Relaxed structures from a DFT study of the aqueous equilibrium C3H12N2²⁺ ⇌ C3H11N2⁺ + H⁺; ligand, in any protonation state: 1,3-diaminopropane

They can include metastable forms and fragments. Learned potentials proposed many of the starting structures.

A dissolved species (3 C, 12 H and 2 N atoms, charge +2, singlet), relaxed in B3LYP-D4 in a continuum of water:
17
pbc="F F F"
N -2.224 0.291 1.096
C -0.752 0.044 1.141
C -0.164 0.049 -0.262
C 1.335 -0.2 -0.212
N 1.914 -0.212 -1.588
H -2.445 1.201 0.665
H -2.633 0.294 2.04
H -0.606 -0.924 1.639
H -0.314 0.833 1.767
H -0.649 -0.733 -0.871
H -0.363 1.022 -0.744
H 1.57 -1.172 0.241
H 1.859 0.586 0.349
H 1.498 -0.953 -2.171
H 1.761 0.683 -2.075
H -2.717 -0.432 0.552
H 2.93 -0.377 -1.565

A dissolved species (3 C, 12 H and 2 N atoms, charge +2, singlet), relaxed in B3LYP-D4 in a continuum of water:
17
pbc="F F F"
N -1.17 0.393 1.822
C 0.267 0.539 1.419
C 0.451 0.575 -0.09
C 0.221 -0.77 -0.769
N 0.461 -0.662 -2.239
H -1.58 -0.497 1.505
H -1.27 0.42 2.846
H 0.812 -0.295 1.88
H 0.617 1.478 1.867
H -0.211 1.34 -0.529
H 1.487 0.9 -0.277
H -0.809 -1.133 -0.649
H 0.909 -1.535 -0.386
H -0.176 0.017 -2.68
H 1.423 -0.357 -2.447
H -1.75 1.152 1.438
H 0.317 -1.565 -2.711

A dissolved species (3 C, 12 H and 2 N atoms, charge +2, singlet), relaxed in B3LYP-D4 in a continuum of water:
17
pbc="F F F"
N -0.564 -0.707 1.85
C -0.656 0.53 1.012
C 0.605 0.771 0.19
C 0.903 -0.215 -0.933
N -0.085 -0.12 -2.055
H 0.257 -0.685 2.473
H -0.493 -1.564 1.282
H -1.559 0.427 0.395
H -0.813 1.364 1.708
H 1.479 0.777 0.861
H 0.532 1.788 -0.23
H 0.903 -1.262 -0.599
H 1.887 0.002 -1.369
H 0.166 -0.757 -2.824
H -1.04 -0.37 -1.76
H -1.397 -0.813 2.446
H -0.126 0.832 -2.447

A dissolved species with 12 outer waters (3 C, 36 H, 2 N and 12 O atoms, charge +2, singlet), relaxed in B3LYP-D4 in a continuum of water:
53
pbc="F F F"
N -0.691 1.314 1.228
C 0.624 0.657 1.449
C 1.266 0.311 0.115
C 2.635 -0.331 0.286
N 3.142 -0.822 -1.022
H -0.587 2.226 0.769
H -1.208 1.444 2.126
H 0.436 -0.247 2.047
H 1.25 1.339 2.041
H 0.606 -0.379 -0.433
H 1.361 1.222 -0.494
H 2.593 -1.193 0.967
H 3.366 0.387 0.685
H 2.557 -1.616 -1.356
H 3.081 -0.081 -1.75
H -1.296 0.707 0.624
H 4.13 -1.143 -0.947
O -2.296 -0.526 -0.179
H -2.995 -0.491 0.524
H -1.791 -1.367 -0.048
O -0.783 -2.804 0.113
H -0.297 -2.768 0.951
H -0.083 -2.793 -0.586
O 5.84 -1.707 -0.669
H 6.369 -1.051 -0.188
H 6.328 -1.852 -1.495
O 1.13 -2.705 -1.865
H 1.306 -3.537 -2.33
H 0.821 -2.061 -2.562
O 0.372 2.709 -2.317
H -0.374 2.063 -2.347
H 0.128 3.407 -2.943
O 0.427 -0.802 -3.621
H 1.188 -0.185 -3.537
H -0.33 -0.297 -3.243
O -1.585 0.744 -2.459
H -1.931 0.313 -1.637
H -2.361 0.936 -3.006
O -2.253 1.161 3.567
H -2.574 1.899 4.106
H -1.781 0.554 4.191
O -6.175 1.37 1.132
H -5.891 2.12 0.585
H -6.648 1.779 1.874
O 2.451 1.085 -3.078
H 2.974 1.479 -3.792
H 1.774 1.764 -2.827
O -0.902 -0.58 5.199
H -1.099 -1.503 4.974
H 0.061 -0.508 5.102
O -4.031 -0.249 1.892
H -3.477 0.262 2.523
H -4.779 0.347 1.659

A dissolved species with 12 outer waters (3 C, 36 H, 2 N and 12 O atoms, charge +2, singlet), relaxed in B3LYP-D4 in a continuum of water:
53
pbc="F F F"
N -1.468 -0.06 2.241
C -0.012 -0.296 2.425
C 0.687 -0.363 1.075
C 2.17 -0.671 1.239
N 2.834 -0.797 -0.083
H -1.661 0.835 1.734
H -1.96 -0.028 3.141
H 0.104 -1.239 2.979
H 0.386 0.519 3.045
H 0.218 -1.145 0.459
H 0.561 0.593 0.541
H 2.319 -1.618 1.777
H 2.684 0.124 1.798
H 2.398 -1.558 -0.643
H 2.73 0.079 -0.638
H -1.904 -0.81 1.655
H 3.849 -1.005 0.024
O -2.141 0.24 -1.464
H -2.843 0.443 -2.1
H -2.17 0.972 -0.792
O -2.609 -1.811 0.325
H -2.465 -1.162 -0.402
H -1.979 -2.555 0.158
O 2.223 1.497 -1.673
H 2.846 1.847 -2.358
H 1.867 2.275 -1.217
O 3.934 2.418 -3.606
H 3.887 1.876 -4.41
H 4.868 2.378 -3.342
O -1.41 4.646 0.302
H -0.973 4.814 -0.548
H -0.749 4.896 0.967
O -2.274 2.032 0.555
H -3.233 2.044 0.801
H -1.977 2.968 0.473
O 5.599 -1.406 0.343
H 5.984 -1.991 -0.328
H 6.171 -0.621 0.335
O -4.92 -1.045 1.602
H -4.849 -1.289 2.537
H -4.114 -1.422 1.178
O -4.898 1.686 1.225
H -4.922 0.713 1.405
H -5.178 2.103 2.054
O -0.74 -3.771 -0.109
H -0.046 -3.384 -0.698
H -1.076 -4.543 -0.588
O 0.293 -0.271 -2.676
H 0.937 0.394 -2.342
H -0.563 -0.047 -2.243
O 1.2 -2.585 -1.658
H 1.558 -3.131 -2.374
H 0.828 -1.769 -2.098

A dissolved species with 12 outer waters (3 C, 36 H, 2 N and 12 O atoms, charge +2, singlet), relaxed in B3LYP-D4 in a continuum of water:
53
pbc="F F F"
N -3.302 0.097 1.705
C -2.018 -0.572 2.038
C -1.002 -0.356 0.926
C 0.387 -0.841 1.316
N 1.314 -0.685 0.169
H -3.174 1.128 1.692
H -4.037 -0.127 2.408
H -2.223 -1.641 2.192
H -1.663 -0.151 2.991
H -1.335 -0.88 0.016
H -0.951 0.717 0.68
H 0.381 -1.903 1.604
H 0.788 -0.258 2.157
H 1.075 -1.327 -0.613
H 1.271 0.281 -0.227
H -3.645 -0.193 0.76
H 2.308 -0.863 0.409
O -1.275 3.053 -0.771
H -1.706 3.008 0.109
H -1.749 2.389 -1.322
O 3.758 -2.189 -2.263
H 4.199 -3.047 -2.172
H 3.971 -1.695 -1.43
O -5.311 -0.506 3.659
H -5.721 -1.375 3.527
H -4.957 -0.54 4.562
O -4.093 -0.552 -0.951
H -3.451 -0.044 -1.504
H -3.948 -1.481 -1.186
O 0.1 0.154 -3.227
H 0.299 0.248 -4.171
H 0.425 -0.745 -2.967
O 4.157 -0.732 0.009
H 4.155 0.227 -0.231
H 4.967 -0.889 0.547
O 3.848 1.889 -0.787
H 4.047 2.561 -0.117
H 2.874 1.951 -0.933
O -2.598 2.91 1.727
H -3.305 3.571 1.806
H -2.017 3.079 2.486
O -2.36 1.039 -2.393
H -1.512 0.658 -2.735
H -2.816 1.385 -3.175
O 6.433 -1.199 1.527
H 7.075 -1.782 1.093
H 6.244 -1.634 2.374
O 1.056 -2.193 -2.265
H 2.043 -2.296 -2.33
H 0.672 -3.061 -2.461
O 1.137 1.798 -1.246
H 0.343 2.317 -0.969
H 0.839 1.299 -2.042
